Relaxed structures: amorphous Zr65Hf27Ge8 oxide

A learned potential made each cell by melting and quenching, and DFT then relaxed it at 0 K.

A cell of the glass, with its volume free (Ge3Hf9O68Zr22), relaxed in r2SCAN+rVV10:
102
Lattice="10.8497 0 0 0 10.8497 0 0 0 10.8497" pbc="T T T"
Hf 0.063 2.297 0.048
O 8.085 10.266 0.054
Zr 7.218 2.974 0.177
Hf 1.357 6.052 0.217
O 1.94 1.349 0.296
O 2.138 8.032 0.305
Zr 1.387 10.028 0.318
O 0.855 4.14 0.788
O 3.246 5.828 0.885
Zr 9.309 8.963 0.959
O 10.568 0.396 1.116
O 8.676 4.37 1.168
O 10.557 6.826 1.18
O 5.502 2.601 1.398
Zr 3.833 7.965 1.371
Zr 4.745 4.534 1.544
O 5.493 6.554 1.52
O 5.728 10.752 1.53
Zr 3.743 1.189 1.643
O 7.966 7.071 1.728
O 3.101 9.956 1.688
Ge 9.297 5.86 1.843
O 7.944 1.962 1.854
O 3.172 3.218 1.998
O 10.469 2.577 2.329
O 0.257 9.313 2.483
Zr 1.399 3.371 2.917
O 8.51 10.267 2.889
Hf 6.775 0.744 2.958
O 6.689 4.651 2.992
Zr 10.524 0.573 3.113
O 1.788 1.218 3.233
Zr 8.52 3.41 3.201
O 2.661 7.673 3.205
O 5.287 8.334 3.198
O 9.703 5.175 3.429
Zr 6.492 6.718 3.404
O 4.501 0.796 3.549
O 4.444 5.417 3.521
O 1.61 5.186 3.635
Ge 2.947 6.15 4.099
O 8.232 7.452 4.235
O 6.821 2.334 4.308
Zr 1.062 8.723 4.262
Zr 4.523 9.771 4.33
O 9.298 1.765 4.39
O 6.648 10.403 4.696
O 4.03 3.166 4.782
Zr 8.496 9.282 4.771
Zr 5.788 4.015 4.931
O 10.419 10.082 4.898
O 0.187 7.207 5.023
O 2.618 9.91 5.019
O 1.24 2.79 5.108
Zr 2.963 1.565 5.183
O 8.179 4.205 5.19
O 5.998 6.141 5.39
Zr 9.848 5.616 5.688
O 3.134 6.786 5.703
O 4.493 0.411 6.039
Hf 8.662 2.398 6.174
O 4.908 8.851 6.209
O 0.924 5.165 6.544
O 7.469 8.899 6.469
Hf 6.209 10.514 6.934
O 2.005 0.716 7.03
O 10.288 1.445 7.022
O 5.846 3.752 6.98
O 9.755 3.884 6.996
Zr 5.039 6.912 7.031
Zr 0.822 3.143 7.096
O 9.259 6.78 7.125
O 1.228 8.804 7.094
O 3.07 2.782 7.217
O 7.573 1.117 7.266
Zr 3.211 9.754 7.268
Zr 1.783 6.808 7.437
O 3.813 5.46 7.84
Hf 0.351 10.588 7.838
Ge 4.357 3.8 7.907
O 9.41 9.755 8.032
O 3.473 7.894 8.068
Hf 8.263 8.102 8.193
O 4.665 10.68 8.41
O 6.45 6.973 8.505
O 6.962 9.8 8.73
O 1.193 2.738 9.108
Zr 8.55 0.532 9.235
Hf 2.91 1.529 9.174
O 1.149 6.11 9.16
O 2.076 10.335 9.163
O 10.616 0.612 9.547
O 4.248 3.072 9.486
O 6.726 1.405 9.884
O 9.031 2.471 10.087
O 8.364 7.653 10.191
Hf 5.79 10.446 10.332
O 10.669 8.99 10.487
O 4.157 0.717 10.585
Zr 6.587 6.818 10.629
O 6.218 4.774 10.726
O 5.279 8.454 10.738

A cell of the glass, with its volume free (Ge2Hf9O66Zr22), relaxed in r2SCAN+rVV10:
99
Lattice="10.6599 0 0 0 10.6599 0 0 0 10.6599" pbc="T T T"
O 1.49 2.638 0.174
O 4.01 3.546 0.2
O 4.649 6.522 0.316
O 3.887 9.021 0.302
Zr 0.154 8.064 0.43
O 6.476 9.303 0.432
O 9.278 1.359 0.532
O 0.615 10.215 0.466
Zr 0.655 4.624 0.581
O 3.544 1.071 0.939
O 10.016 6.241 1.163
Zr 8.104 10.282 1.24
O 7.05 4.1 1.297
O 6.809 1.17 1.439
O 9.523 3.751 1.423
Hf 2.388 10.15 1.406
Zr 5.435 7.989 1.585
O 1.687 8.144 1.795
O 6.99 6.815 1.906
Zr 2.905 2.605 2.02
O 9.434 8.794 2.004
Hf 8.524 5.494 2.296
O 1.227 1.113 2.451
O 1.267 3.873 2.499
Zr 6.386 2.554 2.672
O 4.622 3.695 2.674
Zr 10.019 2.297 2.88
O 6.838 9.248 3.108
O 9.034 0.355 3.237
O 2.982 9.819 3.298
O 4.795 7.322 3.419
Ge 9.595 9.346 3.647
O 8.07 2.712 3.748
O 2.648 5.791 3.672
O 9.71 4.518 3.828
O 8.811 6.866 3.8
O 6.737 5.155 3.925
Zr 2.172 7.871 3.86
O 3.109 1.976 3.988
Zr 4.611 5.264 4.015
O 0.615 9.314 4.043
O 5.741 1.287 4.187
Zr 6.969 7.44 4.222
Hf 1.002 4.753 4.414
Zr 1.716 0.524 4.486
O 0.292 2.235 4.656
O 0.6 6.696 4.77
O 8.619 8.958 5.078
Zr 6.902 10.497 5.092
O 4.275 3.849 5.38
Zr 8.042 4.176 5.363
O 6.076 8.699 5.647
Hf 4.363 1.816 5.691
O 2.809 8.539 5.673
O 4.884 6.208 5.914
O 0.527 0.194 6.119
O 2.934 0.539 6.184
O 1.843 4.5 6.202
O 7.818 6.116 6.205
Hf 9.824 7.306 6.184
O 8.156 0.773 6.345
O 9.722 3.68 6.43
O 6.814 3.165 6.495
O 5.646 0.491 6.623
Zr 9.941 1.609 6.725
Zr 4.422 8.028 6.696
O 0.437 8.472 6.952
Zr 3.831 4.722 7.226
O 4.289 2.691 7.63
O 10.236 5.994 7.57
Zr 1.685 9.826 7.58
O 8.473 8.107 7.734
Hf 0.57 4.317 7.818
O 3.226 6.643 7.883
Hf 6.684 1.751 7.994
O 0.599 2.271 8.107
Zr 7.153 6.427 8.155
O 3.63 9.175 8.27
O 5.832 7.95 8.441
O 10.143 10.589 8.397
O 5.437 5.226 8.501
O 8.658 2.164 8.59
O 2.451 4.115 8.718
Ge 8.74 9.543 8.666
O 7.254 10.485 8.814
O 2.12 0.574 9.175
O 4.996 1.009 9.267
Hf 3.308 2.228 9.436
O 1.343 8.468 9.426
Zr 5.311 9.766 9.45
O 6.497 3.037 9.597
O 10.209 4.139 9.649
Zr 3.022 7.38 9.711
O 7.703 5.416 9.765
Hf 0.268 1.189 9.925
Zr 8.395 3.315 10.266
O 9.021 9.006 10.312
Zr 5.609 4.719 10.517
O 1.627 6.223 10.595

A cell of the glass, with its volume free (Ge3Hf9O66Zr21), relaxed in r2SCAN+rVV10:
99
Lattice="10.6477 0 0 0 10.6477 0 0 0 10.6477" pbc="T T T"
O 4.704 0.571 0.174
O 6.949 7.82 0.167
Zr 3.897 4.786 0.263
Zr 3.753 9.239 0.272
Ge 9.601 4.608 0.39
Zr 8.644 9.373 0.405
O 3.175 2.835 0.596
O 7.883 4.454 0.712
O 10.238 6.186 0.763
Zr 6.089 1.795 0.861
Zr 9.818 1.622 1.142
O 0.13 3.508 1.113
O 0.038 8.669 1.064
O 7.708 0.652 1.179
O 4.998 5.9 1.747
O 5.068 8.858 1.719
O 1.061 1.221 1.798
O 2.535 5.087 1.818
Zr 6.474 7.345 2.043
O 2.713 9.525 2.059
O 8.339 8.379 2.178
Zr 1.951 3.075 2.287
O 9.576 0.003 2.365
O 5.934 3.011 2.455
O 8.646 2.587 2.598
Hf 9.805 6.964 2.606
Hf 0.823 9.913 2.641
O 7.92 6.043 2.8
O 5.801 0.456 3.074
Zr 7.462 4.154 3.239
Hf 7.85 0.796 3.437
O 3.624 3.528 3.402
O 10.331 5.195 3.415
Hf 3.825 5.593 3.471
O 0.565 8.025 3.588
Zr 4.251 9.465 3.607
O 3.319 0.811 3.824
O 5.96 8.024 3.889
Hf 4.903 2.095 4.045
O 3.409 7.584 3.973
O 1.247 2.724 4.277
O 5.704 5.056 4.383
O 0.551 10.609 4.498
O 8.097 9.807 4.609
O 6.831 2.223 4.746
O 2.193 5.58 4.712
O 9.193 1.446 4.936
O 8.185 4.396 5.127
Zr 0.478 4.489 5.092
Hf 1.715 7.603 5.306
O 2.702 9.63 5.423
Zr 1.946 1.039 5.469
Hf 6.866 8.54 5.57
O 5.265 9.856 5.64
O 8.074 6.868 5.7
O 3.967 2.335 5.837
Zr 9.55 10.309 6.011
O 10.614 8.617 6.145
Zr 8.364 2.697 6.247
Zr 6.631 5.473 6.225
O 0.306 6.233 6.16
O 10.105 3.661 6.824
O 1.941 3.787 6.785
O 4.452 5.243 6.796
Ge 3.694 3.669 6.923
O 0.237 0.849 6.968
O 5.785 7.402 6.999
O 2.878 7.745 7.053
Zr 3.958 9.663 7.145
O 8.165 8.903 7.209
O 8.008 0.909 7.26
Zr 9.582 7.234 7.321
O 6.892 3.765 7.398
O 2.667 0.563 7.544
O 5.158 0.546 8.135
O 7.802 6.076 8.238
Zr 0.727 4.096 8.423
Zr 3.87 6.657 8.39
O 4.179 3.113 8.481
Ge 6.852 0.706 8.564
O 0.679 8.952 8.622
O 0.174 6.109 8.717
Hf 0.779 0.279 8.82
Zr 6.904 7.891 8.857
O 4.701 8.589 8.966
O 1.373 2.303 9.222
O 2.661 5.146 9.231
O 9.444 3.912 9.42
Hf 7.01 4.315 9.391
Zr 3.447 1.605 9.5
O 5.468 5.843 9.45
O 9.125 8.055 9.508
O 7.219 9.934 9.51
O 7.129 2.108 9.616
Zr 0.661 7.578 10.038
O 2.392 10.504 10.008
O 9.884 0.364 10.164
O 2.734 7.532 10.27
O 5.545 3.615 10.629

A cell of the glass, with its volume free (Ge3Hf9O68Zr22), relaxed in r2SCAN+rVV10:
102
Lattice="10.8443 0 0 0 10.8443 0 0 0 10.8443" pbc="T T T"
O 1.369 0.427 0.223
O 2.922 2.572 0.301
Zr 4.996 1.581 0.364
O 10.738 3.754 0.622
Zr 2.794 9.555 0.643
O 6.399 6.653 0.704
O 1.021 7.481 0.665
O 9.761 9.612 0.754
O 6.857 1.763 1.144
O 3.189 5.202 1.132
Zr 0.99 5.38 1.204
Hf 1.034 2.101 1.355
O 7.028 9.913 1.367
Zr 8.577 0.297 1.535
O 3.785 8.037 1.655
Zr 5.985 8.349 1.765
O 4.225 10.778 1.776
O 10.064 6.335 1.924
O 7.931 4.419 2.081
Zr 10.619 8.556 2.102
O 4.742 2.696 2.228
O 10.443 1.227 2.322
O 1.701 9.345 2.517
O 1.47 4.067 2.708
Ge 8.544 5.91 2.722
Zr 3.696 4.305 2.84
Zr 6.788 2.955 2.869
O 7.717 7.501 2.869
O 2.319 1.795 2.961
O 9.258 9.936 3.218
O 8.058 1.451 3.327
O 5.479 5.042 3.457
Zr 3.948 0.792 3.576
Hf 3.158 8.173 3.558
O 5.242 8.516 3.638
O 1.825 6.759 3.964
O 10.267 7.827 4.062
O 5.615 1.572 4.275
Zr 9.71 0.829 4.375
O 10.284 3.007 4.417
O 8.564 5.656 4.5
Zr 1.438 2.847 4.622
O 3.199 4.021 4.816
Zr 8.471 8.541 4.761
O 3.478 9.876 4.795
O 0.815 0.847 4.944
O 7.185 3.556 4.918
O 7 10.061 4.967
Zr 6.466 5.524 5.169
O 4.042 7.182 5.385
O 3.239 1.488 5.465
Hf 0.528 7.07 5.522
O 6.833 7.507 5.687
Hf 5.407 8.929 5.673
O 9.509 10.077 5.717
Zr 9.108 3.823 5.817
Hf 6.745 1.152 5.854
O 8.652 1.717 6.001
O 0.039 5.178 6.077
Zr 2.009 10.679 6.203
O 1.098 8.897 6.251
O 9.467 7.65 6.542
O 1.602 2.969 6.646
Zr 3.815 3.07 6.685
O 5.169 4.937 6.677
O 7.755 5.15 6.979
O 5.69 10.589 6.964
O 5.776 2.489 7.114
Zr 3.808 6.502 7.243
O 1.704 6.659 7.494
O 4.684 8.293 7.611
Zr 10.083 9.672 7.569
O 9.894 3.513 7.693
O 3.149 0.003 7.817
O 0.648 0.226 7.901
Hf 0.937 4.484 7.854
O 3.057 4.641 7.919
Zr 8.818 6.523 8.237
O 8.431 10.536 8.29
Zr 6.468 4.08 8.445
O 3.473 2.429 8.649
O 7.814 2.552 8.72
Zr 4.782 10.039 8.726
O 7.266 7.528 8.874
O 10.218 8.137 8.925
O 10.406 5.557 9.12
O 4.959 5.889 9.133
Hf 2.004 1.16 9.23
Ge 7.855 0.915 9.345
O 0.825 2.866 9.3
O 8.01 4.889 9.528
Hf 1.103 7.332 9.477
O 2.472 8.754 9.622
O 6.176 0.528 9.702
Hf 9.549 3.467 9.68
Zr 3.455 4.178 10.005
O 1.786 5.438 9.971
Ge 5.949 7.134 9.952
O 5.383 3.422 10.129
O 3.729 0.187 10.219
O 5.194 8.699 10.345
O 9.105 1.426 10.528

A cell of the glass, with its volume free (Ge2Hf9O66Zr22), relaxed in r2SCAN+rVV10:
99
Lattice="10.825 0 0 0 10.825 0 0 0 10.825" pbc="T T T"
O 2.599 7.411 0.006
O 8.213 8.966 0.01
O 5.048 10.733 0.137
Hf 1.115 6.221 0.19
O 5.602 8.079 0.213
O 7.55 0.445 0.496
Zr 0.665 2.716 0.602
O 1.862 4.448 0.69
O 2.79 10.13 0.815
Zr 4.053 3.602 0.914
O 7.588 6.573 1.42
O 4.434 5.772 1.452
O 10.587 6.447 1.588
O 7.938 3.202 1.747
Zr 8.957 5.026 1.733
O 10.006 0.758 1.782
O 10.641 9.059 1.797
Zr 8.655 9.969 1.818
Hf 1.082 10.619 1.758
O 4.556 1.762 1.939
O 1.643 1.794 2.12
Hf 4.447 10.33 2.065
O 10.413 3.507 2.224
Zr 5.935 7.428 2.192
O 6.547 9.355 2.491
O 4.149 8.391 2.899
O 3.408 3.765 3.017
O 7.812 0.633 3.174
Zr 9.099 2.099 3.22
O 2.561 10.468 3.235
O 1.896 7.019 3.326
Zr 10.58 7.508 3.396
Zr 3.599 5.782 3.537
O 9.185 5.847 3.536
O 5.683 6.182 3.761
O 8.96 9.092 3.81
O 5.036 0.163 3.893
Zr 4.773 2.236 3.887
O 6.319 3.369 3.911
Zr 1.546 2.32 4.09
O 10.773 1.104 4.379
Zr 2.692 8.776 4.403
O 0.712 9.108 4.449
Zr 6.821 10.297 4.599
O 0.82 3.98 4.689
O 8.785 3.081 4.984
O 3.177 1.867 5.234
Hf 6.345 4.844 5.24
Hf 9.873 4.795 5.167
O 4.232 4.724 5.293
O 10.756 6.658 5.301
O 3.564 7.126 5.334
Zr 10.097 10.094 5.511
O 6.456 8.633 5.569
O 8.341 0.273 5.829
O 7.98 5.867 5.825
O 5.923 1.063 5.987
O 3.302 9.85 6.273
O 9.284 8.465 6.644
Ge 3.864 6.037 6.675
O 6.661 3.506 6.756
Hf 4.148 0.942 6.889
Zr 7.452 7.564 6.901
Zr 7.826 1.879 7.018
O 1.432 8.012 6.995
O 10.306 4.881 7.1
O 5.62 5.856 7.098
O 0.102 10.62 7.218
Zr 10.623 6.958 7.32
O 2.582 5.079 7.371
O 9.722 2.284 7.711
Ge 2.772 8.846 7.679
O 4.473 2.776 7.917
O 2.313 1.483 8.036
O 3.853 7.467 8.118
O 8.752 6.575 8.39
O 4.708 10.724 8.521
Zr 0.351 1.148 8.565
Hf 2.721 3.537 8.617
Zr 5.899 4.17 8.632
O 6.87 8.453 8.657
O 7.334 0.894 8.763
O 7.785 3.526 8.944
Zr 9.751 4.259 8.917
O 2.2 9.749 9.02
O 0.802 3.287 9.234
O 0.4 6.078 9.207
O 3.924 4.772 9.713
O 6.229 5.895 9.694
Hf 6.598 10.141 9.814
Hf 3.267 0.333 9.98
Zr 4.34 6.804 10.158
Zr 7.795 7.075 10.153
O 0.933 0.736 10.545
O 3.025 2.366 10.47
O 9.659 2.622 10.454
O 5.783 3.217 10.61
O 9.074 5.312 10.576
Zr 7.643 2.316 10.745

A cell of the glass, with its volume free (Ge3Hf9O66Zr21), relaxed in r2SCAN+rVV10:
99
Lattice="10.6627 0 0 0 10.6627 0 0 0 10.6627" pbc="T T T"
O 7.77 4.777 0.106
Hf 3.772 7.5 0.064
O 7.591 0.562 0.271
Zr 0.672 1.48 0.402
Zr 4.078 2.115 0.447
O 10.315 8.115 0.452
O 5.901 7.539 0.6
Zr 5.94 9.827 0.555
Hf 7.678 2.661 0.825
Zr 2.056 4.807 1.044
O 10.653 5.461 0.996
Zr 9.004 9.562 1.064
O 8.355 7.036 1.204
O 9.689 2.672 1.321
O 3.809 5.938 1.437
O 2.016 2.701 1.492
O 3.901 8.629 1.783
O 5.055 0.493 1.872
Zr 6.625 6.082 1.887
O 10.401 0.289 2.038
O 6.705 4.01 2.223
O 7.244 9.476 2.208
Hf 10.028 6.838 2.447
O 7.634 1.624 2.641
O 4.399 2.797 2.577
O 1.272 7.625 2.674
O 2.241 0.29 2.846
O 9.587 8.787 3.004
O 2.164 5.099 3.1
Hf 3.291 6.872 3.235
Zr 9.669 2.02 3.315
Zr 4.201 10.035 3.313
O 5.395 6.854 3.377
Zr 0.888 9.519 3.392
Zr 2.64 2.263 3.501
O 8.043 6.158 3.468
Zr 6.216 2.722 3.771
O 0.686 2.849 3.919
O 10.39 5.484 3.877
Hf 7.81 10.024 4.097
O 2.94 8.706 4.235
O 8.35 3.339 4.315
O 9.652 0.389 4.642
O 5.716 9.369 4.601
O 3.907 0.893 4.685
Ge 8.885 4.947 4.701
O 6.87 0.927 4.929
O 6.057 4.761 4.896
O 3.001 3.552 5.032
Zr 6.598 7.17 5.045
Zr 1.404 4.954 5.14
O 2.981 6.4 5.201
O 8.049 8.524 5.283
O 0.83 9.343 5.37
O 5.317 2.488 5.859
O 8.151 5.996 5.959
O 10.148 4.404 6.062
Zr 5.331 0.266 6.216
O 0.681 6.776 6.178
Hf 2.414 8.173 6.239
O 1.467 1.55 6.413
Hf 0.051 0.176 6.522
Ge 5.866 4.034 6.454
Zr 3.039 2.645 6.797
O 5.827 7.201 6.839
O 3.953 9.459 6.856
Zr 9.769 6.102 7.161
O 1.934 4.348 7.266
O 9.407 1.611 7.396
O 7.183 3.975 7.586
O 4.11 1.201 7.699
O 4.581 4.231 7.677
O 6.678 10.17 7.702
O 9.599 9.7 7.833
O 1.53 9.845 7.794
O 2.807 7.202 7.927
Ge 9.677 2.954 8.528
Hf 3.059 5.375 8.59
Zr 6.396 7.981 8.556
O 9.751 4.698 8.724
Zr 8.237 0.245 8.83
O 7.711 6.462 8.834
O 10.365 7.139 8.793
Zr 3.422 10.27 8.84
Zr 6.359 4.675 9.276
Zr 0.466 8.912 9.312
O 0.448 2.552 9.432
O 4.93 6.158 9.365
O 8.294 2.362 9.474
O 4.822 8.86 9.51
O 7.714 9.088 9.911
O 4.922 0.545 10.065
O 2.323 8.944 10.14
O 2.469 0.984 10.234
O 3.21 3.85 10.173
O 2.163 6.218 10.223
O 10.136 10.591 10.153
Hf 9.305 6.176 10.268
O 5.817 3.073 10.47
